Relaxed structures from a DFT study of these cases:
- an O vacancy with added 2 F near the interface of amorphous Al2O3 on bixbyite In2O3(001)
- an O vacancy near the interface of amorphous Al2O3 on bixbyite In2O3(001)

They can include metastable forms and reference structures, such as a clean host or a free molecule. Learned potentials proposed many of the starting structures, and made any amorphous part.

A periodic cell (Al44F2In48O137), relaxed in r2SCAN:
231
Lattice="10.1571 0 0 0 10.1571 0 0 0 26.5713" pbc="T T T"
O 9.605 3.23 0.005
O 6.496 4.027 0.137
O 1.975 4.53 0.288
O 3.881 9.481 0.349
In 2.678 7.784 0.955
In 7.879 2.693 1.126
In 0.087 4.961 1.097
In 7.597 7.753 1.139
In 0.21 9.84 1.065
In 2.707 2.79 1.24
In 5.292 0.581 1.253
In 5.346 5.433 1.262
O 9.313 1.243 2.101
O 1.192 6.447 2.148
O 6.303 9.098 2.135
O 4.196 4.04 2.242
O 3.999 6.798 2.332
O 1.712 9.178 2.416
O 8.73 4.139 2.494
O 6.784 6.345 2.531
O 9.065 8.663 2.471
O 3.655 1.34 2.552
O 6.497 1.745 2.634
O 1.36 3.636 2.685
In 7.816 0.121 3.329
In 2.643 5.252 3.321
In 9.96 2.682 3.692
In 0.463 7.766 3.657
In 5.501 7.769 3.671
In 4.902 2.679 3.774
In 2.643 0.162 3.998
In 7.77 5.229 4.069
O 1.325 1.707 4.838
O 6.418 3.687 4.839
O 9.081 6.818 4.811
O 3.979 8.726 4.765
O 8.718 1.278 4.874
O 3.634 4.144 4.915
O 1.708 6.36 4.888
O 6.765 9.199 4.861
O 6.288 6.444 5.242
O 1.224 9.116 5.215
O 4.071 1.34 5.287
O 9.18 4.036 5.273
In 0.122 0.498 6.23
In 2.655 2.713 6.233
In 7.744 2.701 6.241
In 0.126 5.595 6.232
In 2.642 7.783 6.227
In 7.72 7.784 6.219
In 5.196 9.967 6.218
In 5.187 4.91 6.253
O 6.298 1.368 7.191
O 1.236 4.057 7.213
O 4.066 6.449 7.218
O 9.144 9.126 7.18
O 1.681 1.29 7.583
O 9.076 1.728 7.647
O 6.755 4.129 7.572
O 8.687 6.364 7.565
O 6.369 8.75 7.638
O 3.603 9.217 7.556
O 3.983 3.673 7.686
O 1.297 6.824 7.655
In 7.707 0.173 8.412
In 2.643 5.254 8.449
In 0.454 2.716 8.761
In 5.522 2.709 8.789
In 4.812 7.814 8.779
In 9.902 7.791 8.766
In 2.627 0.175 9.116
In 7.711 5.259 9.107
O 3.96 1.748 9.947
O 9.062 3.678 9.853
O 6.354 6.833 9.87
O 1.275 8.769 9.88
O 8.671 9.219 9.938
O 6.735 1.288 9.956
O 1.666 4.138 9.996
O 3.571 6.408 9.985
O 1.188 1.382 10.347
O 6.303 4.079 10.325
O 9.133 6.448 10.345
O 4.03 9.171 10.345
In 7.736 2.712 11.27
In 0.102 4.894 11.291
In 5.162 5.614 11.3
In 7.672 7.806 11.288
In 2.603 7.851 11.329
In 0.059 10.013 11.303
In 5.119 0.565 11.365
In 2.61 2.674 11.366
O 4.033 4.063 12.186
O 6.248 9.169 12.214
O 9.128 1.377 12.377
O 1.157 6.455 12.358
O 8.74 4.094 12.597
O 1.603 9.273 12.634
O 6.357 1.863 12.66
O 6.715 6.365 12.654
O 3.929 6.889 12.722
O 9.012 8.785 12.654
O 1.318 3.647 12.784
O 3.542 1.337 12.897
In 2.6 5.3 13.443
In 7.631 0.195 13.451
In 4.827 2.825 13.839
In 0.315 7.813 13.819
In 9.983 2.701 13.94
In 5.465 7.817 13.851
In 7.915 5.269 14.085
In 2.502 10.149 14.374
O 3.957 4.529 14.807
O 8.909 6.883 14.849
O 6.914 9.05 14.874
O 4.257 9.122 14.926
O 6.633 3.835 15.048
O 0.89 1.264 15.184
O 8.493 1.435 15.16
O 5.689 1.443 15.265
O 9.376 4.159 15.343
O 1.62 8.424 15.268
O 1.683 5.84 15.426
O 6.293 6.507 15.474
Al 7.1 2.285 15.781
Al 7.735 7.833 15.777
F 9.357 9.109 15.823
Al 4.843 0.146 16.088
Al 9.666 0.593 16.299
O 3.302 1.019 16.287
Al 3.078 4.803 16.324
Al 6.054 4.972 16.316
O 1.708 3.65 16.405
Al 0.305 4.864 16.536
Al 1.693 7.285 16.622
Al 1.941 1.946 16.821
O 4.7 4.11 17.106
O 7.527 5.065 17.404
O 0.192 6.534 17.423
O 7.201 2.346 17.526
O 7.435 7.859 17.498
F 8.383 0.244 17.574
O 0.6 1.092 17.647
O 2.936 6.122 17.567
O 5.654 9.908 17.595
O 1.586 8.571 17.935
O 9.885 3.964 18.234
Al 8.108 3.639 18.331
Al 7.851 6.47 18.439
Al 6.902 0.754 18.549
O 2.578 2.754 18.501
Al 4.299 3.203 18.568
Al 5.973 8.332 18.631
Al 0.32 7.689 18.96
O 4.231 7.948 19.008
Al 2.739 8.778 19.237
Al 1.161 3.558 19.304
Al 3.377 6.186 19.346
Al 0.798 0.638 19.352
O 5.141 1.888 19.447
O 6.371 6.626 19.392
O 4.414 4.624 19.622
O 2.56 0.285 19.742
O 7.092 3.916 19.723
O 9.073 6.8 19.679
O 6.884 9.433 19.672
O 9.908 9.369 19.729
O 7.894 1.434 20.018
O 1.838 7.373 20.076
O 0.396 2.176 20.18
O 1.968 4.899 20.174
Al 6.115 5.242 20.498
Al 8.332 9.764 20.694
Al 4.03 1.054 20.756
Al 6.538 2.5 20.826
O 4.017 6.335 21.162
Al 3.738 4.27 21.389
Al 8.631 6.732 21.417
Al 9.26 2.248 21.494
O 3.157 2.494 21.515
Al 1.751 6.156 21.626
O 5.6 1.208 21.746
O 5.487 3.986 21.744
O 7.328 5.658 21.785
O 3.776 9.507 21.774
O 7.955 8.339 21.857
O 9.219 0.524 22.026
O 7.756 2.908 22.089
O 10.147 6.082 22.068
Al 3.997 7.758 22.224
O 0.158 3.366 22.469
O 2.51 4.683 22.658
Al 1.845 2.869 22.785
O 2.371 7.42 22.819
O 1.525 0.997 22.961
Al 6.961 4.209 23.07
Al 2.97 0.028 23.192
Al 0.039 0.095 23.418
Al 10.031 4.9 23.438
Al 6.97 8.286 23.369
Al 5.777 1.19 23.48
O 5.249 7.701 23.477
O 0.121 8.588 23.974
O 6.923 10.008 24.002
O 4.149 0.931 24.129
O 6.193 2.732 24.172
O 8.476 4.649 24.17
O 6.152 5.356 24.191
O 7.973 7.35 24.451
Al 1.766 7.726 24.525
O 1.629 3.213 24.579
O 0.874 5.902 24.599
O 2.527 9.364 24.642
O 9.511 1.064 24.799
Al 4.861 6.339 24.894
Al 2.344 4.907 25.183
O 4.122 4.586 25.318
Al 7.527 5.761 25.267
Al 7.949 0.35 25.389
O 3.156 6.814 25.415
Al 9.475 7.757 25.405
Al 0.481 2.275 25.571
Al 5.293 3.277 25.576
Al 3.253 0.483 25.745
O 6.034 6.733 26.296
O 0.903 8.093 26.334
O 8.627 9.137 26.314
O 4.241 2.018 26.44
O 1.617 1.194 26.513
O 6.964 1.168 26.532
O 8.809 6.332 26.561

A periodic cell (Al44F2In48O137), relaxed in r2SCAN:
231
Lattice="10.1571 0 0 0 10.1571 0 0 0 26.5713" pbc="T T T"
O 6.489 4.038 0.119
O 1.948 4.505 0.25
O 3.875 9.472 0.354
In 2.674 7.763 0.947
In 7.87 2.697 1.116
In 0.082 4.964 1.065
In 7.593 7.752 1.141
In 0.206 9.822 1.062
In 2.7 2.791 1.231
In 5.285 0.574 1.25
In 5.338 5.435 1.256
O 9.313 1.24 2.09
O 1.199 6.434 2.136
O 6.307 9.099 2.135
O 4.198 4.034 2.227
O 4.004 6.794 2.341
O 1.718 9.167 2.41
O 3.661 1.343 2.546
O 8.742 4.137 2.476
O 6.788 6.337 2.523
O 9.072 8.656 2.466
O 6.503 1.744 2.625
O 1.372 3.637 2.679
In 7.829 0.124 3.32
In 2.655 5.247 3.315
In 0.486 7.764 3.647
In 9.979 2.675 3.675
In 5.52 7.762 3.669
In 4.92 2.684 3.762
In 2.665 0.158 3.986
In 7.799 5.229 4.055
O 1.355 1.71 4.832
O 6.45 3.684 4.823
O 9.113 6.814 4.797
O 4.009 8.733 4.757
O 8.748 1.274 4.865
O 3.664 4.147 4.905
O 1.737 6.364 4.881
O 6.797 9.195 4.851
O 6.328 6.445 5.234
O 1.257 9.116 5.207
O 4.104 1.341 5.276
O 9.218 4.037 5.256
In 0.165 0.504 6.22
In 2.695 2.713 6.222
In 7.789 2.703 6.226
In 5.232 4.907 6.237
In 0.168 5.592 6.219
In 2.682 7.788 6.215
In 7.765 7.785 6.205
In 5.238 9.974 6.204
O 6.348 1.371 7.176
O 1.282 4.058 7.205
O 4.113 6.452 7.192
O 9.196 9.125 7.166
O 8.748 6.37 7.547
O 3.654 9.218 7.547
O 1.733 1.289 7.585
O 9.131 1.734 7.639
O 6.815 4.134 7.553
O 1.353 6.827 7.647
O 6.423 8.762 7.617
O 4.038 3.671 7.669
In 7.766 0.172 8.393
In 2.703 5.255 8.425
In 4.88 7.81 8.75
In 0.521 2.709 8.761
In 5.589 2.713 8.769
In 9.969 7.801 8.751
In 2.702 0.187 9.113
In 7.791 5.255 9.087
O 6.439 6.836 9.813
O 6.809 1.286 9.936
O 4.036 1.758 9.937
O 9.145 3.68 9.853
O 1.347 8.779 9.884
O 8.743 9.227 9.924
O 1.748 4.138 9.982
O 3.652 6.398 9.957
O 6.389 4.064 10.298
O 9.227 6.449 10.321
O 4.112 9.175 10.326
O 1.277 1.388 10.369
In 5.212 0.57 11.341
In 7.818 2.7 11.254
In 0.198 4.911 11.282
In 5.263 5.608 11.261
In 2.694 7.838 11.291
In 7.755 7.802 11.264
In 0.138 10.013 11.301
In 2.711 2.711 11.363
O 4.154 4.066 12.204
O 6.316 9.164 12.216
O 1.276 6.455 12.343
O 9.21 1.381 12.386
O 6.456 1.841 12.642
O 8.828 4.095 12.583
O 6.822 6.354 12.553
O 9.11 8.791 12.629
O 4.043 6.898 12.668
O 1.711 9.22 12.666
O 1.42 3.702 12.783
O 3.651 1.355 12.868
In 7.704 0.152 13.46
In 2.762 5.324 13.452
In 0.433 7.787 13.795
In 5.519 7.82 13.821
In 10.043 2.75 13.897
In 4.959 2.8 13.88
In 7.951 5.23 14.069
In 2.574 0.098 14.295
O 9.008 6.924 14.786
O 4.08 4.524 14.853
O 7.009 8.949 14.876
O 4.191 9.075 14.942
O 1.078 1.461 15.06
O 6.689 3.659 15.077
O 8.671 1.151 15.231
O 5.823 1.269 15.205
O 6.507 6.31 15.201
O 2.107 6.359 15.298
O 9.362 4.128 15.351
O 1.011 8.981 15.46
Al 7.676 7.613 15.73
Al 7.243 2.085 15.799
Al 10.145 0.273 16.044
Al 4.796 0.147 16.074
O 3.327 1.136 16.242
Al 5.84 4.905 16.196
O 1.687 3.905 16.335
Al 3.175 5.042 16.393
Al 1.945 2.137 16.728
Al 0.115 4.794 16.7
F 4.672 6.22 16.697
Al 1.578 7.285 16.733
F 9.179 9.188 17.015
O 4.623 3.846 17.095
O 10.115 6.569 17.188
O 7.375 4.917 17.372
O 7.238 7.692 17.428
O 0.626 1.107 17.51
O 7.312 2.054 17.568
O 5.556 9.868 17.578
O 2.508 6.004 17.804
O 1.396 8.502 18.058
O 9.761 3.976 18.288
Al 7.956 3.527 18.357
Al 7.603 6.313 18.425
Al 9.828 8.077 18.447
O 2.406 2.776 18.484
Al 4.145 3.154 18.582
Al 5.82 8.264 18.576
Al 6.489 0.795 18.722
O 4.082 7.945 18.965
Al 0.725 0.707 19.253
O 4.985 1.775 19.405
Al 1.065 3.603 19.367
Al 3.264 6.184 19.435
O 6.202 6.598 19.397
Al 2.561 8.696 19.379
O 8.902 6.906 19.523
O 4.259 4.557 19.646
O 6.758 9.384 19.621
O 9.68 9.534 19.594
O 6.927 3.896 19.72
O 2.419 0.254 19.772
O 7.678 1.406 20.067
O 0.257 2.194 20.154
O 1.871 4.842 20.349
O 2.043 7.322 20.346
Al 5.912 5.297 20.573
Al 8.183 9.823 20.676
Al 3.914 0.996 20.79
Al 6.469 2.549 20.916
O 4.248 6.248 21.222
Al 8.537 6.762 21.308
Al 3.655 4.236 21.432
O 3.077 2.465 21.52
Al 9.237 2.253 21.56
O 7.263 5.662 21.746
Al 1.632 6.16 21.696
O 5.514 1.21 21.754
O 5.42 3.93 21.777
O 7.871 8.359 21.821
O 3.715 9.478 21.779
O 9.154 0.521 22.022
O 10.023 6.095 22.047
O 7.737 2.941 22.109
Al 3.972 7.705 22.206
O 0.134 3.364 22.517
Al 1.814 2.83 22.828
O 2.501 4.658 22.767
O 1.479 0.95 22.945
O 2.389 7.341 22.896
Al 6.907 4.232 23.078
Al 2.92 10.134 23.216
Al 10.147 0.063 23.402
Al 9.933 4.92 23.43
Al 6.921 8.286 23.363
Al 5.717 1.18 23.491
O 5.199 7.734 23.502
O 0.096 8.558 23.96
O 6.887 10.013 23.997
O 4.096 0.906 24.133
O 6.146 2.727 24.168
O 8.402 4.649 24.181
O 6.098 5.384 24.175
O 7.931 7.356 24.445
O 1.654 3.112 24.61
O 0.835 5.851 24.58
Al 1.742 7.701 24.568
O 2.476 9.35 24.679
O 9.486 1.04 24.791
Al 4.815 6.36 24.9
Al 2.32 4.838 25.122
O 4.102 4.587 25.333
Al 7.466 5.772 25.276
Al 7.918 0.346 25.383
Al 9.432 7.756 25.395
O 3.128 6.819 25.467
Al 0.462 2.232 25.586
Al 5.268 3.276 25.582
Al 3.225 0.47 25.759
O 6.01 6.737 26.295
O 0.862 8.06 26.332
O 8.599 9.137 26.31
O 4.222 2.009 26.437
O 1.589 1.161 26.545
O 6.942 1.175 26.525
O 8.779 6.328 26.549
O 9.585 3.22 26.557

A periodic cell (Al44F2In48O137), relaxed in r2SCAN:
231
Lattice="10.1571 0 0 0 10.1571 0 0 0 26.5713" pbc="T T T"
O 6.494 4.017 0.11
O 1.946 4.495 0.232
O 3.864 9.446 0.349
In 2.66 7.745 0.939
In 7.861 2.675 1.117
In 0.081 4.944 1.057
In 7.578 7.733 1.135
In 0.191 9.803 1.055
In 5.27 0.557 1.249
In 2.69 2.784 1.215
In 5.328 5.417 1.249
O 9.303 1.224 2.088
O 1.185 6.426 2.13
O 6.296 9.087 2.128
O 4.185 4.023 2.217
O 3.991 6.784 2.33
O 1.707 9.159 2.402
O 3.647 1.339 2.535
O 8.727 4.13 2.473
O 6.768 6.329 2.517
O 9.056 8.645 2.458
O 6.487 1.736 2.62
O 1.358 3.634 2.664
In 7.819 0.121 3.316
In 2.638 5.247 3.308
In 0.474 7.766 3.639
In 9.961 2.684 3.669
In 5.498 7.765 3.661
In 4.907 2.686 3.755
In 2.642 0.169 3.977
In 7.788 5.239 4.049
O 3.991 8.748 4.744
O 1.338 1.727 4.823
O 6.431 3.701 4.815
O 9.094 6.83 4.793
O 6.774 9.21 4.842
O 8.726 1.291 4.859
O 3.65 4.162 4.894
O 1.723 6.377 4.874
O 6.314 6.462 5.227
O 1.234 9.134 5.198
O 4.08 1.359 5.267
O 9.204 4.056 5.252
In 0.145 0.53 6.215
In 2.675 2.738 6.214
In 7.769 2.73 6.22
In 5.211 4.932 6.228
In 0.147 5.619 6.217
In 2.66 7.813 6.206
In 7.745 7.811 6.199
In 5.218 9.998 6.192
O 6.321 1.405 7.167
O 1.267 4.092 7.196
O 4.095 6.483 7.182
O 9.169 9.16 7.154
O 6.797 4.171 7.547
O 8.728 6.405 7.545
O 3.628 9.254 7.532
O 1.707 1.328 7.572
O 9.11 1.773 7.635
O 1.331 6.861 7.641
O 6.401 8.795 7.608
O 4.018 3.706 7.659
In 7.734 0.22 8.383
In 2.685 5.295 8.421
In 9.947 7.844 8.745
In 4.851 7.852 8.738
In 0.493 2.763 8.751
In 5.571 2.761 8.766
In 2.683 0.239 9.098
In 7.762 5.306 9.085
O 6.406 6.884 9.812
O 6.789 1.35 9.934
O 4.009 1.819 9.928
O 9.118 3.741 9.852
O 1.319 8.838 9.87
O 8.714 9.279 9.898
O 1.717 4.198 9.974
O 3.631 6.449 9.952
O 1.264 1.456 10.346
O 6.358 4.129 10.298
O 9.193 6.513 10.327
O 4.088 9.233 10.306
In 7.698 7.875 11.24
In 5.181 0.637 11.331
In 7.787 2.788 11.268
In 0.163 4.963 11.281
In 5.239 5.668 11.281
In 2.683 7.898 11.275
In 0.093 10.111 11.253
In 2.688 2.783 11.357
O 4.121 4.134 12.211
O 6.275 9.231 12.197
O 9.179 1.47 12.346
O 1.256 6.516 12.323
O 6.412 1.926 12.641
O 8.791 4.195 12.615
O 6.807 6.428 12.579
O 9.04 8.9 12.579
O 1.676 9.302 12.621
O 4.011 6.957 12.677
O 1.391 3.771 12.774
O 3.638 1.431 12.854
In 7.645 0.256 13.43
In 2.719 5.389 13.478
In 0.351 7.889 13.647
In 5.529 7.833 13.845
In 10.011 2.847 13.919
In 4.938 2.895 13.894
In 7.992 5.364 14.149
In 2.586 0.16 14.247
O 9.053 7.081 14.843
O 4.07 4.611 14.853
O 4.162 9.094 14.913
O 6.938 9.059 14.85
O 1.051 1.469 15.002
O 8.643 1.348 15.13
O 6.705 3.759 15.095
O 5.774 1.35 15.227
O 6.561 6.438 15.281
O 9.458 4.303 15.367
O 2.025 6.356 15.385
O 0.963 9.02 15.376
Al 7.197 2.171 15.793
Al 7.77 7.88 15.813
Al 10.066 0.354 15.95
Al 4.8 0.142 16.057
O 3.306 1.101 16.216
O 1.751 3.833 16.254
Al 5.896 5.005 16.251
Al 3.179 5.041 16.421
Al 1.313 7.573 16.46
F 8.92 9.304 16.553
Al 1.948 2.104 16.711
Al 0.301 4.859 16.724
F 4.635 6.253 16.744
O 4.708 3.857 17.085
O 0.007 6.618 17.324
O 7.424 4.955 17.421
O 0.595 1.072 17.462
O 7.215 7.726 17.479
O 7.355 2.047 17.557
O 5.519 9.842 17.592
O 2.454 5.675 17.917
O 1.525 8.54 17.935
Al 8.046 3.531 18.311
O 9.85 3.97 18.263
Al 7.724 6.377 18.431
O 2.46 2.725 18.463
Al 4.195 3.152 18.557
Al 5.832 8.205 18.606
Al 6.521 0.753 18.704
Al 0.216 7.651 18.953
O 4.1 7.808 19.029
Al 0.731 0.614 19.193
Al 1.123 3.551 19.349
Al 2.641 8.687 19.281
O 5.039 1.771 19.412
Al 3.248 6.059 19.416
O 6.291 6.54 19.453
O 8.986 6.732 19.648
O 6.745 9.343 19.64
O 9.78 9.365 19.593
O 2.469 0.222 19.72
O 7.027 3.775 19.715
O 4.354 4.531 19.672
O 7.737 1.311 20.059
O 0.285 2.118 20.102
O 1.683 7.334 20.117
O 1.913 4.771 20.394
Al 6.073 5.119 20.486
Al 8.235 9.713 20.642
Al 3.917 0.982 20.773
Al 6.496 2.439 20.901
O 3.849 6.259 21.216
Al 3.66 4.222 21.449
Al 8.563 6.664 21.395
Al 9.241 2.176 21.505
O 3.084 2.439 21.523
Al 1.693 6.131 21.689
O 5.506 1.156 21.752
O 5.439 3.909 21.767
O 7.296 5.55 21.768
O 7.886 8.278 21.823
O 3.693 9.449 21.766
O 9.179 0.443 21.991
O 7.737 2.835 22.117
O 10.078 6.035 22.08
Al 3.93 7.705 22.237
O 0.134 3.31 22.466
Al 1.806 2.792 22.825
O 2.518 4.614 22.835
O 1.469 0.923 22.947
O 2.304 7.405 22.855
Al 6.923 4.154 23.084
Al 2.901 10.109 23.209
Al 10.137 0.03 23.401
Al 9.965 4.849 23.439
Al 6.925 8.237 23.355
Al 5.711 1.133 23.488
O 5.203 7.657 23.458
O 0.066 8.534 23.975
O 6.874 9.96 23.993
O 4.088 0.869 24.125
O 6.143 2.676 24.169
O 8.421 4.585 24.182
O 6.106 5.316 24.178
O 7.923 7.295 24.436
O 1.6 3.094 24.603
O 0.82 5.835 24.595
Al 1.712 7.681 24.562
O 2.462 9.325 24.677
O 9.465 1.011 24.784
Al 4.818 6.295 24.895
Al 2.319 4.819 25.093
O 4.102 4.549 25.345
Al 7.472 5.708 25.277
Al 7.903 0.309 25.38
O 3.125 6.785 25.407
Al 9.418 7.709 25.396
Al 0.435 2.2 25.586
Al 5.271 3.242 25.58
Al 3.212 0.444 25.756
O 5.999 6.706 26.282
O 0.854 8.033 26.332
O 8.583 9.098 26.302
O 4.213 1.98 26.429
O 1.576 1.137 26.536
O 6.934 1.147 26.522
O 9.575 3.193 26.566
O 8.768 6.294 26.552

A periodic cell (Al44F2In48O137), relaxed in r2SCAN:
231
Lattice="10.1571 0 0 0 10.1571 0 0 0 26.5713" pbc="T T T"
O 9.572 3.211 0.005
O 6.482 4.024 0.118
O 1.945 4.495 0.259
O 3.865 9.458 0.356
In 2.665 7.756 0.955
In 7.86 2.683 1.127
In 0.078 4.95 1.084
In 7.585 7.741 1.148
In 0.195 9.812 1.065
In 2.693 2.782 1.237
In 5.275 0.563 1.258
In 5.339 5.426 1.272
O 9.309 1.231 2.094
O 1.194 6.431 2.143
O 6.301 9.091 2.139
O 4.191 4.026 2.229
O 3.998 6.79 2.344
O 1.713 9.168 2.412
O 3.655 1.34 2.549
O 8.729 4.13 2.487
O 6.783 6.333 2.532
O 9.065 8.649 2.469
O 6.495 1.738 2.629
O 1.363 3.637 2.683
In 7.827 0.122 3.328
In 2.649 5.247 3.323
In 9.971 2.678 3.685
In 0.484 7.769 3.655
In 5.514 7.765 3.679
In 4.918 2.686 3.769
In 2.658 0.164 3.994
In 7.799 5.235 4.067
O 1.353 1.721 4.836
O 6.447 3.692 4.828
O 9.11 6.823 4.804
O 4.005 8.743 4.758
O 8.742 1.282 4.87
O 3.664 4.156 4.907
O 1.736 6.374 4.886
O 6.791 9.203 4.855
O 6.329 6.456 5.241
O 1.252 9.126 5.212
O 4.099 1.351 5.279
O 9.219 4.048 5.264
In 0.164 0.52 6.23
In 2.694 2.728 6.229
In 7.788 2.719 6.236
In 5.231 4.92 6.244
In 0.167 5.607 6.23
In 2.681 7.802 6.223
In 7.765 7.801 6.214
In 5.238 9.991 6.21
O 6.346 1.391 7.182
O 1.286 4.078 7.209
O 4.116 6.471 7.195
O 9.193 9.146 7.171
O 3.654 9.238 7.546
O 1.732 1.309 7.586
O 9.133 1.757 7.646
O 6.818 4.158 7.558
O 8.751 6.392 7.553
O 6.425 8.783 7.621
O 4.04 3.69 7.672
O 1.354 6.846 7.653
In 7.763 0.199 8.405
In 2.708 5.279 8.436
In 0.521 2.737 8.769
In 5.594 2.744 8.781
In 4.883 7.833 8.755
In 9.974 7.827 8.761
In 2.71 0.217 9.114
In 7.791 5.288 9.096
O 6.444 6.87 9.825
O 6.815 1.327 9.945
O 4.04 1.791 9.941
O 9.146 3.717 9.861
O 1.354 8.811 9.885
O 8.75 9.258 9.923
O 1.747 4.169 9.984
O 3.662 6.427 9.963
O 6.391 4.106 10.306
O 9.226 6.484 10.329
O 4.122 9.21 10.322
O 1.29 1.421 10.364
In 5.216 0.608 11.349
In 7.818 2.757 11.273
In 0.194 4.941 11.289
In 5.277 5.651 11.284
In 7.754 7.845 11.271
In 2.716 7.876 11.292
In 0.141 10.059 11.292
In 2.716 2.746 11.369
O 4.156 4.105 12.199
O 6.324 9.205 12.209
O 1.289 6.494 12.32
O 9.213 1.432 12.352
O 8.822 4.16 12.617
O 6.842 6.4 12.582
O 9.116 8.841 12.629
O 6.453 1.897 12.655
O 4.06 6.939 12.684
O 1.726 9.267 12.656
O 1.414 3.734 12.78
O 3.67 1.4 12.871
In 7.702 0.215 13.441
In 2.756 5.358 13.441
In 0.452 7.834 13.754
In 10.03 2.802 13.914
In 4.971 2.865 13.897
In 5.562 7.821 13.865
In 8.017 5.341 14.134
In 2.618 0.132 14.282
O 4.067 4.565 14.837
O 9.087 7.029 14.863
O 6.983 9.035 14.86
O 1.096 1.47 15.033
O 4.206 9.092 14.95
O 8.689 1.314 15.143
O 6.72 3.744 15.107
O 5.815 1.338 15.239
O 2.064 6.369 15.293
O 6.61 6.42 15.273
O 9.44 4.236 15.373
O 1.072 8.985 15.456
Al 7.245 2.154 15.793
Al 7.818 7.856 15.821
Al 10.138 0.304 15.978
Al 4.823 0.159 16.08
O 3.344 1.14 16.249
Al 5.93 5.005 16.248
O 1.747 3.899 16.345
Al 3.203 5.083 16.379
Al 1.524 7.444 16.616
F 8.969 9.269 16.557
Al 1.962 2.129 16.723
Al 0.222 4.837 16.732
F 4.691 6.282 16.668
O 4.693 3.911 17.097
O 7.44 4.963 17.431
O 0.05 6.588 17.352
O 0.613 1.09 17.478
O 7.226 7.734 17.483
O 7.36 2.051 17.566
O 5.54 9.86 17.611
O 2.535 6.019 17.78
O 1.506 8.595 18
Al 8.029 3.532 18.33
O 9.825 3.954 18.284
Al 7.716 6.388 18.445
O 2.464 2.756 18.479
Al 4.199 3.166 18.555
Al 5.843 8.234 18.614
Al 6.534 0.771 18.719
Al 0.204 7.679 18.97
O 4.113 7.877 19.071
Al 0.727 0.607 19.198
Al 2.64 8.727 19.337
O 5.043 1.796 19.421
Al 1.097 3.526 19.366
Al 3.242 6.121 19.396
O 6.28 6.561 19.453
O 4.325 4.57 19.644
O 9.763 9.38 19.62
O 2.466 0.263 19.749
O 6.998 3.796 19.719
O 8.976 6.75 19.66
O 6.758 9.365 19.655
O 7.738 1.341 20.082
O 0.275 2.104 20.115
O 1.681 7.365 20.146
O 1.889 4.832 20.292
Al 6.052 5.149 20.492
Al 8.232 9.725 20.666
Al 3.906 1.008 20.779
Al 6.47 2.464 20.908
O 3.856 6.276 21.207
Al 3.645 4.25 21.42
Al 8.554 6.676 21.408
Al 9.208 2.179 21.5
O 3.066 2.47 21.507
Al 1.68 6.143 21.68
O 5.489 1.177 21.761
O 5.413 3.932 21.758
O 7.28 5.566 21.773
O 7.877 8.288 21.839
O 3.683 9.46 21.774
O 9.163 0.455 22.015
O 7.713 2.853 22.124
O 10.069 6.046 22.087
Al 3.926 7.714 22.242
O 0.109 3.319 22.448
Al 1.785 2.817 22.808
O 2.461 4.64 22.756
O 2.305 7.406 22.865
O 1.468 0.946 22.96
Al 6.919 4.173 23.092
Al 2.898 10.125 23.218
Al 10.136 0.049 23.416
Al 9.972 4.855 23.446
Al 6.918 8.248 23.37
Al 5.708 1.149 23.497
O 5.196 7.666 23.47
O 0.067 8.551 23.985
O 6.867 9.974 24.004
O 4.083 0.886 24.133
O 6.136 2.694 24.174
O 8.423 4.601 24.186
O 6.106 5.329 24.19
O 7.921 7.309 24.45
O 1.569 3.147 24.588
O 0.817 5.857 24.609
Al 1.711 7.694 24.569
O 2.465 9.335 24.683
O 9.463 1.029 24.797
Al 4.813 6.304 24.904
Al 2.301 4.849 25.137
O 4.081 4.554 25.312
Al 7.473 5.72 25.287
Al 7.903 0.32 25.389
O 3.118 6.791 25.429
Al 9.419 7.72 25.406
Al 0.433 2.226 25.59
Al 5.259 3.258 25.582
Al 3.213 0.457 25.763
O 5.993 6.711 26.294
O 0.855 8.049 26.345
O 8.583 9.109 26.312
O 4.212 1.994 26.438
O 1.581 1.161 26.532
O 6.933 1.157 26.53
O 8.768 6.304 26.564
